Relaxed structures: Fd-3m HfW2(100) on P63mc BeO(10-10)

3 cells of HfW2(100) on 7 of BeO(10-10), with [011] along [1-21-3]; the film is strained by +0.3% and −4.4% in the plane and +2.0% along its normal. The learned potential PET-MAD placed the film on the substrate, for up to three pairs of terminations. DFT then relaxed up to 6 Å on each side of the interface, with the rest of the substrate held and the rest of the film rigid, and the same atoms of each slab alone.

The interface (98 Be, 21 Hf, 98 O and 42 W atoms), relaxed in r2SCAN+rVV10:
259
Lattice="2.6887 4.3662 0 -13.4435 8.7324 0 0 0 43.2" pbc="T T F"
O -2.69 2.743 7.306
O -0.001 2.743 7.306
O -10.756 7.109 7.306
O -8.067 7.109 7.306
O -5.379 7.109 7.306
O -2.69 7.109 7.306
O -10.756 11.476 7.306
Be -5.379 4.226 7.528
Be -2.69 4.226 7.528
Be -0.002 4.226 7.528
Be -10.756 8.592 7.528
Be -8.068 8.592 7.528
Be -5.379 8.592 7.528
Be -10.756 12.959 7.528
Be -1.345 2.197 7.94
Be 1.344 2.197 7.94
Be -9.411 6.563 7.94
Be -6.723 6.563 7.94
Be -4.034 6.563 7.94
Be -1.345 6.563 7.94
Be -9.411 10.929 7.94
O -6.724 4.905 8.005
O -4.035 4.905 8.005
O -1.346 4.905 8.005
O 1.342 4.905 8.005
O -12.101 9.271 8.005
O -9.412 9.271 8.005
O -6.724 9.271 8.005
O -4.034 2.722 9.598
O -1.345 2.722 9.598
O 1.343 2.722 9.598
Be -4.033 4.351 9.629
Be -1.344 4.351 9.629
Be 1.344 4.351 9.629
O -9.412 7.088 9.598
O -6.723 7.088 9.598
O -4.034 7.088 9.598
Be -12.099 8.717 9.629
Be -9.41 8.717 9.629
Be -6.722 8.717 9.629
Be -4.033 8.717 9.629
O -9.412 11.454 9.598
Be -2.689 2.193 10.35
Be -0.001 2.193 10.35
Be -8.066 6.559 10.35
Be -5.378 6.559 10.35
Be -2.689 6.559 10.35
Be -10.755 10.925 10.35
Be -8.066 10.925 10.35
O 0 0.537 10.357
O -5.377 4.903 10.357
O -2.689 4.903 10.357
O 0 4.903 10.357
O -10.755 9.27 10.357
O -8.066 9.27 10.357
O -5.377 9.27 10.357
Be 0 0 11.911
O -2.689 2.716 11.911
O 0 2.716 11.911
Be -5.377 4.366 11.911
Be -2.689 4.366 11.911
Be 0 4.366 11.911
O -10.755 7.082 11.911
O -8.066 7.082 11.911
O -5.377 7.082 11.911
O -2.689 7.082 11.911
Be -10.755 8.732 11.911
Be -8.066 8.732 11.911
Be -5.377 8.732 11.911
O -10.755 11.448 11.911
Be -1.344 2.183 12.687
Be 1.344 2.183 12.687
O -6.722 4.899 12.687
O -4.033 4.899 12.687
O -1.344 4.899 12.687
O 1.344 4.899 12.687
Be -9.41 6.549 12.687
Be -6.722 6.549 12.687
Be -4.033 6.549 12.687
Be -1.344 6.549 12.687
O -12.099 9.265 12.687
O -9.41 9.265 12.687
O -6.722 9.265 12.687
Be -9.41 10.915 12.687
O -4.033 2.716 14.239
O -1.344 2.716 14.239
O 1.344 2.716 14.239
Be -6.722 4.366 14.239
Be -4.033 4.366 14.239
Be -1.344 4.366 14.239
Be 1.344 4.366 14.239
O -9.41 7.082 14.239
O -6.722 7.082 14.239
O -4.033 7.082 14.239
Be -12.099 8.732 14.239
Be -9.41 8.732 14.239
Be -6.722 8.732 14.239
O -9.41 11.448 14.239
O 0 0.533 15.016
Be -2.689 2.183 15.016
Be 0 2.183 15.016
O -5.377 4.899 15.016
O -2.689 4.899 15.016
O 0 4.899 15.016
Be -8.066 6.549 15.016
Be -5.377 6.549 15.016
Be -2.689 6.549 15.016
O -10.755 9.265 15.016
O -8.066 9.265 15.016
O -5.377 9.265 15.016
Be -10.755 10.915 15.016
Be -8.066 10.915 15.016
Be 0 0 16.568
O -2.689 2.716 16.568
O 0 2.716 16.568
Be -5.377 4.366 16.568
Be -2.689 4.366 16.568
Be 0 4.366 16.568
O -10.755 7.082 16.568
O -8.066 7.082 16.568
O -5.377 7.082 16.568
O -2.689 7.082 16.568
Be -10.755 8.732 16.568
Be -8.066 8.732 16.568
Be -5.377 8.732 16.568
O -10.755 11.448 16.568
Be -1.344 2.183 17.344
Be 1.344 2.183 17.344
O -6.722 4.899 17.344
O -4.033 4.899 17.344
O -1.344 4.899 17.344
O 1.344 4.899 17.344
Be -9.41 6.549 17.344
Be -6.722 6.549 17.344
Be -4.033 6.549 17.344
Be -1.344 6.549 17.344
O -12.099 9.265 17.344
O -9.41 9.265 17.344
O -6.722 9.265 17.344
Be -9.41 10.915 17.344
O -4.047 2.719 18.893
O -1.343 2.711 18.924
O 1.366 2.731 18.893
Be -4.03 4.378 18.893
Be -1.35 4.373 18.926
Be 1.357 4.378 18.921
O -9.417 7.077 18.901
O -6.727 7.083 18.892
O -4.031 7.084 18.888
Be -12.105 8.725 18.89
Be -9.4 8.725 18.883
Be -6.724 8.732 18.898
Be -4.046 8.738 18.884
O -9.407 11.447 18.908
Be -2.746 2.189 19.635
Be 0.074 2.174 19.635
O -5.38 4.91 19.614
O -10.758 9.268 19.607
O 0.008 0.537 19.698
O -2.69 4.893 19.703
O -0.002 4.915 19.712
Be -8.072 6.538 19.666
Be -2.708 6.537 19.68
Be -5.378 6.565 19.655
O -8.064 9.25 19.662
O -5.384 9.27 19.66
Be -10.738 10.917 19.702
Be -8.066 10.885 19.683
Be -5.384 4.379 21.125
Be -10.763 8.711 21.095
O 0.027 2.722 21.222
O -8.079 7.056 21.238
O -5.371 7.138 21.194
O -2.694 7.098 21.217
Be -8.071 8.689 21.245
O -2.706 2.736 21.273
Be -2.733 4.408 21.345
Be -0.011 4.358 21.337
O -10.748 7.054 21.266
Be -5.386 8.764 21.255
O -10.737 11.429 21.272
Be -1.331 2.026 21.401
Be -10.677 13.046 21.367
O -6.688 4.99 21.898
Be -6.719 6.604 21.933
O -9.445 9.185 21.884
O -4.134 4.949 21.951
O 1.368 4.982 22.021
Be -9.389 6.419 22.004
Be -4.055 6.594 22.032
O -11.993 9.229 21.973
O -6.752 9.229 21.997
O -1.351 4.922 22.071
Be -1.414 6.539 22.077
Be -9.398 10.791 22.095
Be -12.002 10.814 22.156
Hf -5.574 4.982 23.741
Hf -10.462 8.348 23.658
Hf -1.34 2.109 23.917
W -1.209 5.15 24.343
W -7.642 9.638 24.418
W 1.153 3.65 24.485
W -5.585 7.978 24.474
W -3.194 6.606 24.656
W -10.134 11.162 24.677
Hf -8.024 6.66 25.412
Hf -3.481 3.683 25.625
Hf -12.547 9.611 25.647
W -9.558 9.221 26.394
W -8.22 11.392 26.412
W -0.641 3.368 26.468
W 0.678 5.531 26.489
W -5.133 6.264 26.462
W -3.778 8.432 26.455
Hf -6.683 8.832 27.361
Hf -2.2 5.904 27.455
Hf -11.168 11.747 27.46
W -0.184 1.546 28.409
W -2.429 3 28.404
W -4.679 4.466 28.402
W -6.923 5.916 28.373
W -9.139 7.382 28.356
W -11.366 8.825 28.387
Hf 0.039 4.461 29.356
Hf -4.442 7.371 29.356
Hf -8.923 10.282 29.356
W -2.873 4.824 30.319
W -1.53 7.008 30.32
W -7.354 7.735 30.319
W -6.011 9.919 30.32
W -11.836 10.646 30.319
W -10.492 12.83 30.32
Hf -1.304 2.278 31.3
Hf -5.785 5.189 31.3
Hf -10.266 8.1 31.3
W -1.079 5.19 32.25
W -5.56 8.101 32.25
W -10.041 11.012 32.25
W 1.161 3.733 32.253
W -3.32 6.644 32.253
W -7.801 9.554 32.253
Hf -3.543 3.734 33.223
Hf -8.024 6.644 33.223
Hf -12.505 9.555 33.223
W -0.629 3.375 34.194
W 0.712 5.552 34.189
W -5.11 6.286 34.194
W -3.769 8.463 34.189
W -9.591 9.197 34.194
W -8.25 11.373 34.189
Hf -2.197 5.922 35.075
Hf -6.678 8.832 35.075
Hf -11.16 11.743 35.075
W -0.095 1.477 35.966
W -2.499 3.087 35.966
W -4.576 4.388 35.966
W -6.98 5.998 35.966
W -9.057 7.299 35.966
W -11.461 8.909 35.966

The strained slab of Fd-3m HfW2(100) alone (21 Hf and 42 W atoms), relaxed in r2SCAN+rVV10:
63
Lattice="2.6887 4.3662 0 -13.4435 8.7324 0 0 0 25.6" pbc="T T F"
Hf -1.34 2.268 6.707
Hf -5.821 5.179 6.707
Hf -10.302 8.09 6.707
W 1.159 3.698 7.424
W -1.149 5.203 7.424
W -3.322 6.609 7.424
W -5.63 8.114 7.424
W -7.803 9.519 7.424
W -10.111 11.025 7.424
Hf -3.58 3.723 8.45
Hf -8.062 6.634 8.45
Hf -12.543 9.544 8.45
W -0.66 3.365 9.362
W 0.668 5.536 9.361
W -5.141 6.275 9.362
W -3.813 8.447 9.361
W -9.623 9.186 9.362
W -8.294 11.358 9.361
Hf -2.237 5.906 10.326
Hf -6.718 8.816 10.326
Hf -11.199 11.727 10.326
W -0.22 1.54 11.292
W -2.461 2.994 11.292
W -4.701 4.45 11.292
W -6.942 5.905 11.292
W -9.182 7.361 11.292
W -11.423 8.816 11.292
Hf 0.004 4.45 12.26
Hf -4.477 7.361 12.26
Hf -8.958 10.271 12.26
W -2.908 4.814 13.222
W -1.565 6.997 13.223
W -7.389 7.725 13.222
W -6.046 9.908 13.223
W -11.87 10.635 13.222
W -10.527 12.819 13.223
Hf -1.339 2.268 14.203
Hf -5.82 5.178 14.203
Hf -10.301 8.089 14.203
W 1.126 3.722 15.157
W -1.114 5.18 15.154
W -3.355 6.633 15.157
W -5.595 8.09 15.154
W -7.836 9.544 15.157
W -10.076 11.001 15.154
Hf -3.578 3.723 16.126
Hf -8.059 6.634 16.126
Hf -12.54 9.545 16.126
W -0.663 3.365 17.097
W 0.677 5.541 17.093
W -5.144 6.275 17.097
W -3.804 8.452 17.093
W -9.626 9.186 17.097
W -8.285 11.363 17.093
Hf -2.232 5.911 17.979
Hf -6.713 8.822 17.979
Hf -11.194 11.733 17.979
W -0.13 1.466 18.87
W -2.534 3.076 18.87
W -4.611 4.377 18.87
W -7.015 5.987 18.87
W -9.092 7.288 18.87
W -11.496 8.898 18.87

The interface (98 Be, 21 Hf, 98 O and 42 W atoms), relaxed in r2SCAN+rVV10:
259
Lattice="2.6887 4.3662 0 -13.4435 8.7324 0 0 0 43.2" pbc="T T F"
O -2.69 2.743 7.143
O -0.001 2.743 7.143
O -10.756 7.109 7.143
O -8.067 7.109 7.143
O -5.379 7.109 7.143
O -2.69 7.109 7.143
O -10.756 11.476 7.143
Be -5.379 4.226 7.366
Be -2.69 4.226 7.366
Be -0.002 4.226 7.366
Be -10.756 8.592 7.366
Be -8.068 8.592 7.366
Be -5.379 8.592 7.366
Be -10.756 12.959 7.366
Be -1.345 2.197 7.777
Be 1.344 2.197 7.777
O -6.724 4.905 7.843
O -4.035 4.905 7.843
O -1.346 4.905 7.843
O 1.342 4.905 7.843
Be -9.411 6.563 7.777
Be -6.723 6.563 7.777
Be -4.034 6.563 7.777
Be -1.345 6.563 7.777
O -12.101 9.271 7.843
O -9.412 9.271 7.843
O -6.724 9.271 7.843
Be -9.411 10.929 7.777
O -4.034 2.722 9.435
O -1.345 2.722 9.435
O 1.343 2.722 9.435
O -9.412 7.088 9.435
O -6.723 7.088 9.435
O -4.034 7.088 9.435
O -9.412 11.454 9.435
Be -4.033 4.351 9.466
Be -1.344 4.351 9.466
Be 1.344 4.351 9.466
Be -12.099 8.717 9.466
Be -9.41 8.717 9.466
Be -6.722 8.717 9.466
Be -4.033 8.717 9.466
O 0 0.537 10.194
Be -2.689 2.193 10.187
Be -0.001 2.193 10.187
O -5.377 4.903 10.194
O -2.689 4.903 10.194
O 0 4.903 10.194
Be -8.066 6.559 10.187
Be -5.378 6.559 10.187
Be -2.689 6.559 10.187
O -10.755 9.27 10.194
O -8.066 9.27 10.194
O -5.377 9.27 10.194
Be -10.755 10.925 10.187
Be -8.066 10.925 10.187
Be 0 0 11.748
O -2.689 2.716 11.748
O 0 2.716 11.748
Be -5.377 4.366 11.748
Be -2.689 4.366 11.748
Be 0 4.366 11.748
O -10.755 7.082 11.748
O -8.066 7.082 11.748
O -5.377 7.082 11.748
O -2.689 7.082 11.748
Be -10.755 8.732 11.748
Be -8.066 8.732 11.748
Be -5.377 8.732 11.748
O -10.755 11.448 11.748
Be -1.344 2.183 12.525
Be 1.344 2.183 12.525
O -6.722 4.899 12.525
O -4.033 4.899 12.525
O -1.344 4.899 12.525
O 1.344 4.899 12.525
Be -9.41 6.549 12.525
Be -6.722 6.549 12.525
Be -4.033 6.549 12.525
Be -1.344 6.549 12.525
O -12.099 9.265 12.525
O -9.41 9.265 12.525
O -6.722 9.265 12.525
Be -9.41 10.915 12.525
O -4.033 2.716 14.077
O -1.344 2.716 14.077
O 1.344 2.716 14.077
Be -6.722 4.366 14.077
Be -4.033 4.366 14.077
Be -1.344 4.366 14.077
Be 1.344 4.366 14.077
O -9.41 7.082 14.077
O -6.722 7.082 14.077
O -4.033 7.082 14.077
Be -12.099 8.732 14.077
Be -9.41 8.732 14.077
Be -6.722 8.732 14.077
O -9.41 11.448 14.077
O 0 0.533 14.853
Be -2.689 2.183 14.853
Be 0 2.183 14.853
O -5.377 4.899 14.853
O -2.689 4.899 14.853
O 0 4.899 14.853
Be -8.066 6.549 14.853
Be -5.377 6.549 14.853
Be -2.689 6.549 14.853
O -10.755 9.265 14.853
O -8.066 9.265 14.853
O -5.377 9.265 14.853
Be -10.755 10.915 14.853
Be -8.066 10.915 14.853
Be 0 0 16.405
O -2.689 2.716 16.405
O 0 2.716 16.405
Be -5.377 4.366 16.405
Be -2.689 4.366 16.405
Be 0 4.366 16.405
O -10.755 7.082 16.405
O -8.066 7.082 16.405
O -5.377 7.082 16.405
O -2.689 7.082 16.405
Be -10.755 8.732 16.405
Be -8.066 8.732 16.405
Be -5.377 8.732 16.405
O -10.755 11.448 16.405
Be -1.344 2.183 17.181
Be 1.344 2.183 17.181
O -6.722 4.899 17.181
O -4.033 4.899 17.181
O -1.344 4.899 17.181
O 1.344 4.899 17.181
Be -9.41 6.549 17.181
Be -6.722 6.549 17.181
Be -4.033 6.549 17.181
Be -1.344 6.549 17.181
O -12.099 9.265 17.181
O -9.41 9.265 17.181
O -6.722 9.265 17.181
Be -9.41 10.915 17.181
O -1.339 2.722 18.739
O 1.348 2.721 18.723
Be -6.725 4.372 18.74
Be -4.021 4.369 18.747
Be 1.34 4.375 18.74
O -9.42 7.077 18.727
O -6.719 7.084 18.739
O -4.027 7.083 18.749
Be -12.106 8.729 18.715
Be -9.411 8.728 18.726
Be -6.733 8.742 18.747
O -9.421 11.447 18.719
O -4.029 2.718 18.752
Be -1.329 4.374 18.758
O 0.008 0.535 19.486
Be -2.674 2.17 19.514
Be 0.014 2.188 19.491
O -5.372 4.906 19.517
O -2.686 4.904 19.529
O 0.015 4.907 19.525
Be -8.077 6.549 19.49
Be -2.675 6.539 19.513
Be -5.381 6.557 19.502
O -10.765 9.265 19.469
O -8.087 9.265 19.496
O -5.374 9.27 19.502
Be -10.758 10.904 19.477
Be -8.088 10.892 19.474
O -10.814 7.081 21.03
O -8.101 7.114 21.039
Be -10.755 8.727 21.007
Be -10.75 13.068 21.034
O -2.648 2.719 21.094
O 0.055 2.737 21.052
Be -5.391 4.372 21.073
Be -2.625 4.366 21.13
O -5.369 7.118 21.099
O -2.696 7.091 21.123
Be -8.108 8.755 21.146
Be -5.42 8.782 21.106
O -10.751 11.437 21.055
Be 0.035 4.384 21.186
Be -1.254 2.122 21.746
Be -9.479 6.503 21.709
Be -4.045 6.486 21.723
O -4.046 4.912 21.84
O -1.321 4.935 21.828
O 1.444 4.919 21.817
O -6.714 4.974 21.792
Be -1.301 6.483 21.841
Be -6.768 6.606 21.762
O -12.103 9.271 21.765
O -9.495 9.266 21.808
O -6.751 9.312 21.773
Be -9.436 10.822 21.771
Be -12.071 10.865 21.752
W 0.151 0.849 23.815
W -4.183 4.098 23.844
W -11.043 8.53 23.815
W -6.696 5.263 23.884
W -2.193 2.624 24.089
W -8.697 6.672 24.116
Hf -1.831 5.443 24.794
Hf -6.342 8.215 24.831
Hf -10.82 11.24 24.839
W -0.261 2.852 25.713
W 1.056 5.054 25.744
W -4.78 5.734 25.738
W -3.397 7.915 25.743
W -9.261 8.657 25.73
W -7.945 10.859 25.716
Hf -3.182 3.237 26.736
Hf -7.699 6.085 26.748
Hf -12.16 9.04 26.701
W 1.502 3.207 27.669
W -0.726 4.674 27.697
W -2.967 6.123 27.684
W -5.222 7.557 27.682
W -7.468 9.02 27.695
W -9.692 10.496 27.673
Hf -0.952 1.753 28.635
Hf -5.44 4.661 28.649
Hf -9.926 7.578 28.629
W -2.527 4.3 29.613
W -1.182 6.483 29.612
W -7.008 7.211 29.613
W -5.663 9.393 29.612
W -11.489 10.122 29.613
W -10.144 12.304 29.612
Hf 0.387 3.936 30.576
Hf -4.095 6.847 30.576
Hf -8.576 9.758 30.576
W 0.164 1.026 31.543
W -2.079 2.482 31.54
W -4.317 3.937 31.543
W -6.56 5.393 31.54
W -8.798 6.847 31.543
W -11.041 8.303 31.54
Hf -1.853 5.391 32.503
Hf -6.335 8.302 32.503
Hf -10.816 11.213 32.503
W -0.278 2.847 33.463
W 1.056 5.03 33.466
W -4.759 5.758 33.463
W -3.425 7.941 33.466
W -9.24 8.669 33.463
W -7.906 10.852 33.466
Hf -3.194 3.209 34.403
Hf -7.675 6.12 34.403
Hf -12.156 9.031 34.403
W 1.537 3.201 35.386
W -0.745 4.68 35.387
W -2.944 6.112 35.386
W -5.226 7.591 35.387
W -7.425 9.022 35.386
W -9.707 10.501 35.387
Hf -0.948 1.766 36.108
Hf -5.429 4.677 36.108
Hf -9.91 7.588 36.108

The strained slab of Fd-3m HfW2(100) alone (21 Hf and 42 W atoms), relaxed in r2SCAN+rVV10:
63
Lattice="2.6887 4.3662 0 -13.4435 8.7324 0 0 0 25.6" pbc="T T F"
W 0.248 0.942 6.729
W -2.135 2.559 6.728
W -4.232 3.853 6.728
W -6.617 5.47 6.729
W -8.715 6.764 6.728
W -11.096 8.381 6.728
Hf -1.84 5.389 7.589
Hf -6.322 8.3 7.589
Hf -10.802 11.211 7.589
W -0.268 2.841 8.495
W 1.068 5.025 8.495
W -4.749 5.751 8.495
W -3.413 7.936 8.494
W -9.23 8.662 8.495
W -7.894 10.847 8.494
Hf -3.185 3.205 9.498
Hf -7.666 6.116 9.498
Hf -12.147 9.027 9.498
W 1.521 3.204 10.443
W -0.721 4.661 10.442
W -2.961 6.115 10.443
W -5.203 7.572 10.442
W -7.442 9.026 10.443
W -9.683 10.482 10.442
Hf -0.945 1.749 11.401
Hf -5.426 4.66 11.401
Hf -9.907 7.571 11.401
W -2.514 4.296 12.377
W -1.169 6.479 12.376
W -6.995 7.207 12.377
W -5.65 9.39 12.376
W -11.476 10.118 12.377
W -10.131 12.3 12.376
Hf 0.4 3.932 13.34
Hf -4.081 6.843 13.34
Hf -8.563 9.754 13.34
W 0.177 1.022 14.306
W -2.066 2.478 14.304
W -4.304 3.933 14.306
W -6.547 5.389 14.304
W -8.785 6.844 14.306
W -11.028 8.3 14.304
Hf -1.84 5.387 15.266
Hf -6.321 8.298 15.266
Hf -10.803 11.209 15.266
W -0.265 2.843 16.226
W 1.07 5.026 16.229
W -4.746 5.754 16.226
W -3.411 7.937 16.229
W -9.227 8.665 16.226
W -7.893 10.848 16.229
Hf -3.18 3.206 17.167
Hf -7.661 6.117 17.167
Hf -12.143 9.027 17.167
W 1.55 3.197 18.149
W -2.931 6.108 18.149
W -7.412 9.019 18.149
W -0.732 4.676 18.15
W -5.213 7.587 18.15
W -9.694 10.498 18.15
Hf -0.934 1.762 18.871
Hf -5.415 4.673 18.871
Hf -9.897 7.584 18.871
